Relaxed structures from a DFT study of interstitial O at the prismatic ⟨a⟩ edge dislocation in Co (P63/mmc)

They can include metastable forms and reference structures, such as a clean host or a free molecule. Learned potentials proposed many of the starting structures, and made any amorphous part.

The defect in the dipole's cell (Co648O, net moment 1072.6 μB), relaxed in RPBE with the first 420 atoms held:
649
Lattice="34.2018 0 0 1.196 26.1624 0 0 0 8.156" pbc="T T T"
Co 15.282 1.448 0.001
Co 33.582 1.363 0.001
Co 2.027 1.491 0.001
Co 4.681 1.609 0.001
Co 12.645 1.569 0.001
Co 7.336 1.68 0.001
Co 10.004 1.654 0.001
Co 32.184 3.433 0.001
Co 0.604 3.548 0.001
Co 16.681 3.523 0.001
Co 14.055 3.643 0.001
Co 3.256 3.677 0.001
Co 5.948 3.788 0.001
Co 8.689 3.794 0.001
Co 11.393 3.764 0.001
Co 20.625 5.539 0.001
Co 28.258 5.478 0
Co 30.814 5.542 0
Co 18.069 5.632 0.001
Co 33.387 5.639 0
Co 15.489 5.74 0.001
Co 1.791 5.756 0
Co 4.462 5.893 0
Co 12.86 5.859 0.001
Co 7.307 5.96 0.001
Co 10.089 5.976 0.001
Co 24.451 7.643 0
Co 26.961 7.641 0
Co 21.945 7.691 0.001
Co 29.471 7.686 0
Co 19.448 7.778 0.001
Co 31.973 7.774 0
Co 16.964 7.889 0.001
Co 34.456 7.896 0.001
Co 14.511 8.026 0.001
Co 2.693 8.055 0.001
Co 12.108 8.194 0.001
Co 5.075 8.252 0.001
Co 7.418 8.374 0.002
Co 9.756 8.363 0.001
Co 25.699 9.824 0
Co 28.177 9.848 0
Co 20.755 9.941 0.001
Co 23.222 9.857 0
Co 30.647 9.928 0
Co 33.101 10.05 0.001
Co 18.301 10.056 0.001
Co 1.332 10.203 0.001
Co 15.864 10.191 0.001
Co 13.442 10.341 0.001
Co 3.75 10.373 0.001
Co 6.172 10.517 0.001
Co 11.025 10.488 0.001
Co 8.597 10.565 0.001
Co 24.464 12.03 0
Co 26.921 12.021 0
Co 22.016 12.106 0.001
Co 29.372 12.085 0
Co 19.579 12.227 0.001
Co 31.811 12.207 0.001
Co 17.148 12.363 0.001
Co 34.24 12.359 0.001
Co 2.466 12.515 0.001
Co 14.72 12.501 0.001
Co 4.905 12.645 0.001
Co 12.286 12.629 0.001
Co 7.365 12.718 0.001
Co 9.833 12.71 0.001
Co 18.404 14.535 0.001
Co 32.974 14.515 0.001
Co 1.202 14.665 0.001
Co 15.973 14.668 0.001
Co 3.648 14.791 0.001
Co 13.531 14.785 0.001
Co 6.114 14.875 0.001
Co 8.594 14.902 0.001
Co 11.071 14.87 0.001
Co 2.369 16.935 0.001
Co 14.794 16.94 0.001
Co 4.845 17.024 0.001
Co 12.322 17.026 0.001
Co 7.337 17.072 0.001
Co 9.833 17.072 0.001
Co 1.031 19.062 0.001
Co 3.535 19.158 0.001
Co 6.054 19.223 0.001
Co 8.577 19.248 0.001
Co 11.097 19.229 0.001
Co 13.61 19.169 0.001
Co 2.163 21.256 0.001
Co 4.732 21.344 0.001
Co 14.95 21.284 0.001
Co 7.291 21.399 0.001
Co 9.845 21.406 0.001
Co 12.396 21.365 0.001
Co 3.377 23.429 0.001
Co 5.975 23.517 0.001
Co 11.141 23.542 0.001
Co 13.726 23.47 0.001
Co 8.561 23.56 0.001
Co 1.986 25.481 0.001
Co 15.089 25.548 0.001
Co 4.62 25.599 0.001
Co 12.473 25.646 0.001
Co 7.243 25.683 0.001
Co 9.857 25.705 0.001
Co 0.731 0.806 2.04
Co 3.376 0.924 2.04
Co 13.939 0.867 2.04
Co 6.025 1.021 2.04
Co 8.662 1.047 2.04
Co 11.309 0.97 2.04
Co 33.513 2.845 2.04
Co 15.352 2.922 2.04
Co 1.942 2.969 2.04
Co 12.724 3.042 2.04
Co 4.597 3.087 2.04
Co 10.064 3.137 2.04
Co 7.308 3.195 2.04
Co 29.547 4.817 2.04
Co 19.329 4.884 2.04
Co 32.116 4.905 2.04
Co 0.498 5.011 2.04
Co 16.766 4.986 2.04
Co 3.113 5.12 2.04
Co 14.178 5.092 2.04
Co 5.794 5.2 2.04
Co 8.76 5.176 2.04
Co 11.54 5.184 2.04
Co 23.183 6.936 2.039
Co 25.704 6.915 2.039
Co 28.227 6.94 2.039
Co 20.671 6.998 2.04
Co 30.746 7.003 2.039
Co 18.172 7.089 2.04
Co 33.251 7.098 2.04
Co 1.523 7.213 2.04
Co 15.695 7.195 2.04
Co 3.937 7.349 2.04
Co 13.263 7.314 2.04
Co 10.896 7.438 2.04
Co 6.281 7.463 2.041
Co 8.582 7.479 2.041
Co 21.96 9.141 2.04
Co 24.448 9.093 2.039
Co 26.944 9.091 2.039
Co 29.437 9.137 2.039
Co 19.489 9.227 2.04
Co 31.914 9.225 2.04
Co 17.037 9.339 2.04
Co 34.367 9.346 2.04
Co 2.593 9.495 2.04
Co 14.605 9.47 2.04
Co 12.192 9.616 2.04
Co 5.001 9.655 2.04
Co 9.791 9.741 2.04
Co 7.399 9.761 2.041
Co 23.212 11.297 2.04
Co 25.688 11.263 2.039
Co 28.169 11.288 2.039
Co 20.752 11.383 2.04
Co 30.635 11.369 2.039
Co 18.31 11.501 2.04
Co 33.081 11.494 2.04
Co 1.31 11.644 2.04
Co 15.879 11.634 2.04
Co 3.734 11.798 2.04
Co 13.454 11.774 2.04
Co 6.161 11.919 2.04
Co 11.028 11.897 2.04
Co 8.596 11.958 2.04
Co 31.818 13.644 2.04
Co 19.564 13.668 2.04
Co 17.136 13.806 2.04
Co 34.246 13.8 2.04
Co 14.705 13.942 2.04
Co 2.472 13.952 2.04
Co 4.911 14.076 2.04
Co 7.362 14.142 2.04
Co 9.819 14.136 2.04
Co 12.267 14.062 2.04
Co 1.183 16.109 2.04
Co 15.982 16.112 2.04
Co 3.635 16.233 2.04
Co 13.528 16.227 2.04
Co 6.105 16.314 2.04
Co 8.584 16.34 2.04
Co 11.061 16.309 2.04
Co 2.308 18.386 2.04
Co 14.834 18.39 2.04
Co 4.811 18.475 2.04
Co 7.321 18.523 2.04
Co 9.83 18.522 2.04
Co 12.336 18.475 2.04
Co 3.465 20.619 2.04
Co 13.654 20.628 2.04
Co 6.022 20.685 2.04
Co 8.568 20.71 2.04
Co 11.11 20.689 2.04
Co 2.094 22.727 2.04
Co 4.695 22.818 2.04
Co 12.416 22.836 2.04
Co 14.999 22.752 2.04
Co 7.276 22.873 2.04
Co 9.846 22.879 2.04
Co 3.33 24.912 2.04
Co 5.953 25.005 2.04
Co 8.555 25.049 2.04
Co 11.148 25.03 2.04
Co 13.756 24.95 2.04
Co 15.282 1.448 4.079
Co 33.582 1.363 4.079
Co 2.027 1.491 4.079
Co 4.681 1.609 4.079
Co 12.645 1.569 4.079
Co 7.336 1.68 4.079
Co 10.004 1.654 4.079
Co 32.184 3.433 4.079
Co 0.604 3.548 4.078
Co 16.681 3.523 4.079
Co 14.055 3.643 4.079
Co 3.256 3.677 4.079
Co 5.948 3.788 4.079
Co 8.689 3.794 4.079
Co 11.393 3.764 4.079
Co 20.625 5.539 4.079
Co 28.258 5.478 4.078
Co 30.814 5.542 4.078
Co 18.069 5.632 4.079
Co 33.387 5.639 4.078
Co 15.489 5.74 4.079
Co 1.791 5.756 4.078
Co 4.462 5.893 4.078
Co 12.86 5.859 4.079
Co 7.307 5.96 4.079
Co 10.089 5.976 4.079
Co 24.451 7.643 4.078
Co 26.961 7.641 4.078
Co 21.945 7.691 4.079
Co 29.471 7.686 4.078
Co 19.448 7.778 4.079
Co 31.973 7.774 4.078
Co 16.964 7.889 4.079
Co 34.456 7.897 4.079
Co 14.511 8.026 4.079
Co 2.693 8.055 4.079
Co 12.108 8.194 4.079
Co 5.075 8.252 4.079
Co 7.418 8.374 4.08
Co 9.756 8.363 4.079
Co 25.699 9.824 4.078
Co 28.177 9.848 4.078
Co 20.755 9.941 4.079
Co 23.222 9.857 4.078
Co 30.647 9.928 4.078
Co 33.101 10.05 4.079
Co 18.301 10.056 4.079
Co 1.332 10.203 4.079
Co 15.864 10.191 4.079
Co 13.442 10.341 4.079
Co 3.75 10.373 4.079
Co 6.172 10.517 4.079
Co 11.025 10.488 4.079
Co 8.597 10.565 4.079
Co 24.464 12.03 4.078
Co 26.921 12.021 4.078
Co 22.016 12.106 4.079
Co 29.372 12.085 4.078
Co 19.579 12.227 4.079
Co 31.811 12.207 4.079
Co 17.148 12.363 4.079
Co 34.24 12.359 4.079
Co 2.466 12.515 4.079
Co 14.72 12.501 4.079
Co 4.905 12.645 4.079
Co 12.286 12.629 4.079
Co 7.365 12.718 4.079
Co 9.833 12.71 4.079
Co 18.404 14.535 4.079
Co 32.974 14.515 4.079
Co 1.202 14.665 4.079
Co 15.973 14.668 4.079
Co 3.648 14.791 4.079
Co 13.531 14.785 4.079
Co 6.114 14.875 4.079
Co 8.594 14.902 4.079
Co 11.071 14.87 4.079
Co 2.369 16.935 4.079
Co 14.794 16.94 4.079
Co 4.845 17.024 4.079
Co 12.322 17.026 4.079
Co 7.337 17.072 4.079
Co 9.833 17.072 4.079
Co 1.031 19.062 4.079
Co 3.535 19.158 4.079
Co 6.054 19.223 4.079
Co 8.577 19.248 4.079
Co 11.097 19.229 4.079
Co 13.61 19.169 4.079
Co 2.163 21.256 4.079
Co 4.732 21.344 4.079
Co 14.95 21.284 4.079
Co 7.291 21.399 4.079
Co 9.845 21.406 4.079
Co 12.396 21.365 4.079
Co 3.377 23.429 4.079
Co 5.975 23.517 4.079
Co 11.141 23.542 4.079
Co 13.726 23.47 4.079
Co 8.561 23.56 4.079
Co 1.986 25.481 4.079
Co 15.089 25.548 4.079
Co 4.62 25.599 4.079
Co 12.473 25.646 4.079
Co 7.243 25.683 4.079
Co 9.857 25.705 4.079
Co 0.731 0.806 6.118
Co 3.376 0.924 6.118
Co 13.939 0.867 6.118
Co 6.025 1.021 6.118
Co 8.662 1.047 6.118
Co 11.309 0.97 6.118
Co 33.513 2.845 6.118
Co 15.352 2.922 6.118
Co 1.942 2.969 6.118
Co 12.724 3.042 6.118
Co 4.597 3.087 6.118
Co 10.064 3.137 6.118
Co 7.308 3.195 6.118
Co 29.547 4.817 6.118
Co 19.329 4.884 6.118
Co 32.116 4.905 6.118
Co 0.498 5.011 6.118
Co 16.766 4.986 6.118
Co 3.113 5.12 6.118
Co 14.178 5.092 6.118
Co 5.794 5.2 6.118
Co 8.76 5.176 6.118
Co 11.54 5.184 6.118
Co 23.183 6.936 6.117
Co 25.704 6.915 6.117
Co 28.227 6.94 6.117
Co 20.671 6.998 6.118
Co 30.746 7.003 6.117
Co 18.172 7.089 6.118
Co 33.251 7.098 6.118
Co 1.523 7.213 6.118
Co 15.695 7.195 6.118
Co 3.937 7.349 6.118
Co 13.263 7.314 6.118
Co 10.896 7.438 6.118
Co 6.281 7.463 6.119
Co 8.582 7.479 6.119
Co 21.96 9.141 6.118
Co 24.448 9.093 6.117
Co 26.944 9.091 6.117
Co 29.437 9.137 6.117
Co 19.489 9.227 6.118
Co 31.914 9.225 6.118
Co 17.037 9.339 6.118
Co 34.367 9.346 6.118
Co 2.593 9.495 6.118
Co 14.605 9.47 6.118
Co 12.192 9.616 6.118
Co 5.001 9.655 6.118
Co 9.791 9.741 6.118
Co 7.399 9.761 6.119
Co 23.212 11.297 6.118
Co 25.688 11.263 6.117
Co 28.169 11.288 6.117
Co 20.752 11.383 6.118
Co 30.635 11.369 6.117
Co 18.31 11.501 6.118
Co 33.081 11.494 6.118
Co 1.31 11.644 6.118
Co 15.879 11.634 6.118
Co 3.734 11.798 6.118
Co 13.454 11.774 6.118
Co 6.161 11.919 6.118
Co 11.028 11.897 6.118
Co 8.596 11.958 6.118
Co 31.818 13.644 6.118
Co 19.564 13.668 6.118
Co 17.136 13.806 6.118
Co 34.246 13.8 6.118
Co 14.705 13.942 6.118
Co 2.472 13.952 6.118
Co 4.911 14.076 6.118
Co 7.362 14.142 6.118
Co 9.819 14.136 6.118
Co 12.267 14.062 6.118
Co 1.183 16.109 6.118
Co 15.982 16.112 6.118
Co 3.635 16.233 6.118
Co 13.528 16.227 6.118
Co 6.105 16.314 6.118
Co 8.584 16.34 6.118
Co 11.061 16.309 6.118
Co 2.308 18.386 6.118
Co 14.834 18.39 6.118
Co 4.811 18.475 6.118
Co 7.321 18.523 6.118
Co 9.83 18.522 6.118
Co 12.336 18.475 6.118
Co 3.465 20.619 6.118
Co 13.654 20.628 6.118
Co 6.022 20.685 6.118
Co 8.568 20.71 6.118
Co 11.11 20.689 6.118
Co 2.094 22.727 6.118
Co 4.695 22.818 6.118
Co 12.416 22.836 6.118
Co 14.999 22.752 6.118
Co 7.276 22.873 6.118
Co 9.846 22.879 6.118
Co 3.33 24.912 6.118
Co 5.953 25.005 6.118
Co 8.555 25.049 6.118
Co 11.148 25.03 6.118
Co 13.756 24.95 6.118
Co 23.136 1.117 0
Co 25.724 1.088 0
Co 28.323 1.144 0
Co 20.515 1.223 0
Co 17.898 1.336 0.001
Co 30.951 1.253 0.001
Co 21.869 3.325 0
Co 24.436 3.275 0
Co 26.999 3.282 0
Co 29.58 3.341 0.001
Co 19.28 3.419 0.001
Co 23.172 5.474 0
Co 25.711 5.451 0
Co 25.688 14.203 0.001
Co 28.124 14.237 0.001
Co 23.255 14.272 0.001
Co 20.829 14.395 0.001
Co 30.551 14.359 0.001
Co 24.497 16.426 0.002
Co 26.892 16.387 0.002
Co 29.291 16.499 0.001
Co 22.092 16.555 0.002
Co 19.678 16.697 0.001
Co 31.696 16.658 0.001
Co 17.245 16.824 0.001
Co 34.122 16.809 0.001
Co 23.399 18.707 0.002
Co 25.732 18.658 0.003
Co 28.022 18.664 0.003
Co 30.364 18.797 0.001
Co 21.014 18.851 0.002
Co 32.773 18.94 0.001
Co 18.574 18.967 0.001
Co 16.104 19.076 0.001
Co 25.239 20.907 0.001
Co 28.641 20.908 0.001
Co 22.605 20.971 0.002
Co 31.227 21.031 0.001
Co 20.031 21.078 0.001
Co 17.485 21.186 0.001
Co 33.805 21.151 0.001
Co 26.935 22.793 -0.001
Co 24.147 23.029 0.002
Co 21.485 23.147 0.001
Co 29.74 23.074 0
Co 32.368 23.202 0.001
Co 18.888 23.263 0.001
Co 34.976 23.322 0.001
Co 16.306 23.375 0.001
Co 25.616 25.068 0
Co 28.25 25.087 0
Co 22.941 25.199 0
Co 30.916 25.242 0
Co 20.311 25.32 0.001
Co 17.696 25.438 0.001
Co 33.556 25.364 0.001
Co 27.048 20.209 1.912
Co 24.426 0.436 2.036
Co 21.796 0.524 2.038
Co 27.04 0.467 2.033
Co 19.177 0.635 2.039
Co 29.665 0.567 2.038
Co 32.294 0.685 2.039
Co 16.561 0.751 2.039
Co 23.142 2.614 2.038
Co 25.718 2.594 2.037
Co 28.302 2.644 2.036
Co 20.553 2.704 2.038
Co 30.901 2.737 2.038
Co 17.958 2.81 2.039
Co 21.886 4.801 2.039
Co 24.436 4.754 2.039
Co 26.987 4.762 2.038
Co 26.919 13.444 2.039
Co 21.998 13.541 2.039
Co 24.449 13.457 2.039
Co 29.38 13.513 2.039
Co 25.69 15.597 2.041
Co 28.121 15.639 2.037
Co 23.258 15.688 2.038
Co 20.841 15.832 2.041
Co 30.54 15.785 2.041
Co 18.418 15.975 2.04
Co 32.956 15.952 2.04
Co 24.542 17.811 2.045
Co 26.887 17.785 2.042
Co 29.223 17.908 2.048
Co 22.171 17.987 2.042
Co 19.76 18.14 2.04
Co 31.608 18.096 2.038
Co 17.306 18.27 2.04
Co 34.039 18.256 2.04
Co 23.898 20.152 2
Co 29.917 20.242 2.046
Co 21.297 20.296 2.037
Co 18.731 20.416 2.039
Co 32.533 20.39 2.039
Co 16.19 20.529 2.039
Co 35.11 20.516 2.04
Co 25.537 22.278 2.029
Co 28.438 22.333 2.013
Co 22.768 22.409 2.021
Co 20.157 22.525 2.036
Co 31.08 22.475 2.034
Co 17.571 22.645 2.039
Co 33.696 22.609 2.04
Co 24.243 24.518 2.029
Co 26.959 24.455 2.005
Co 29.626 24.548 2.039
Co 21.591 24.61 2.041
Co 18.973 24.731 2.039
Co 32.267 24.673 2.038
Co 16.363 24.848 2.039
Co 34.901 24.8 2.04
Co 23.133 1.128 4.078
Co 25.725 1.113 4.078
Co 20.503 1.243 4.079
Co 28.345 1.189 4.078
Co 17.894 1.341 4.079
Co 30.96 1.266 4.079
Co 21.868 3.33 4.078
Co 24.434 3.284 4.078
Co 26.999 3.294 4.078
Co 19.277 3.424 4.079
Co 29.586 3.353 4.079
Co 23.172 5.476 4.078
Co 25.711 5.455 4.078
Co 25.689 14.194 4.079
Co 28.128 14.23 4.079
Co 23.253 14.265 4.079
Co 20.828 14.392 4.079
Co 30.551 14.361 4.079
Co 24.493 16.405 4.08
Co 26.907 16.358 4.08
Co 29.289 16.506 4.079
Co 22.089 16.552 4.08
Co 19.676 16.695 4.079
Co 31.698 16.659 4.079
Co 17.244 16.823 4.079
Co 34.122 16.809 4.079
Co 25.748 18.536 4.079
Co 23.395 18.685 4.08
Co 28.019 18.731 4.08
Co 21.007 18.846 4.08
Co 30.372 18.794 4.079
Co 32.775 18.94 4.079
Co 18.569 18.965 4.079
Co 16.102 19.075 4.079
Co 25.03 20.641 4.078
Co 22.547 20.946 4.079
Co 28.683 20.933 4.079
Co 31.244 21.033 4.079
Co 20.012 21.075 4.079
Co 17.48 21.185 4.079
Co 33.809 21.151 4.079
O 25.654 22.383 4.08
Co 23.908 23.097 4.079
Co 27.372 23.071 4.077
Co 29.817 23.112 4.078
Co 21.437 23.152 4.079
Co 32.379 23.208 4.079
Co 18.877 23.265 4.079
Co 34.979 23.323 4.079
Co 16.302 23.376 4.079
Co 25.624 25.119 4.079
Co 22.908 25.24 4.079
Co 28.315 25.206 4.078
Co 20.299 25.332 4.079
Co 30.938 25.273 4.079
Co 17.693 25.44 4.079
Co 33.56 25.368 4.079
Co 24.426 0.436 6.12
Co 21.796 0.523 6.119
Co 27.04 0.467 6.124
Co 19.177 0.635 6.118
Co 29.666 0.567 6.12
Co 32.294 0.685 6.119
Co 16.561 0.751 6.118
Co 23.141 2.614 6.118
Co 25.718 2.594 6.119
Co 28.302 2.644 6.121
Co 20.552 2.704 6.119
Co 30.901 2.737 6.12
Co 17.958 2.81 6.119
Co 21.886 4.801 6.118
Co 24.436 4.754 6.118
Co 26.987 4.762 6.118
Co 26.919 13.444 6.118
Co 21.998 13.541 6.119
Co 24.449 13.457 6.118
Co 29.38 13.513 6.118
Co 25.69 15.597 6.118
Co 28.121 15.639 6.122
Co 23.258 15.688 6.121
Co 20.841 15.831 6.118
Co 30.54 15.785 6.117
Co 18.418 15.975 6.118
Co 32.957 15.952 6.118
Co 24.542 17.812 6.116
Co 26.886 17.786 6.118
Co 29.223 17.908 6.111
Co 22.171 17.987 6.118
Co 19.759 18.14 6.119
Co 31.608 18.096 6.12
Co 17.306 18.27 6.118
Co 34.039 18.256 6.118
Co 29.917 20.242 6.112
Co 21.296 20.297 6.122
Co 18.731 20.416 6.119
Co 32.533 20.39 6.119
Co 16.19 20.529 6.118
Co 35.11 20.516 6.118
Co 25.534 22.279 6.13
Co 28.439 22.333 6.143
Co 22.767 22.409 6.137
Co 20.157 22.525 6.121
Co 31.08 22.475 6.123
Co 17.571 22.645 6.118
Co 33.696 22.609 6.118
Co 24.242 24.518 6.128
Co 29.626 24.548 6.117
Co 21.591 24.61 6.116
Co 18.973 24.731 6.118
Co 32.268 24.674 6.119
Co 16.363 24.848 6.118
Co 34.901 24.8 6.118
Co 23.897 20.152 6.158
Co 26.96 24.454 6.151
Co 27.049 20.21 6.253
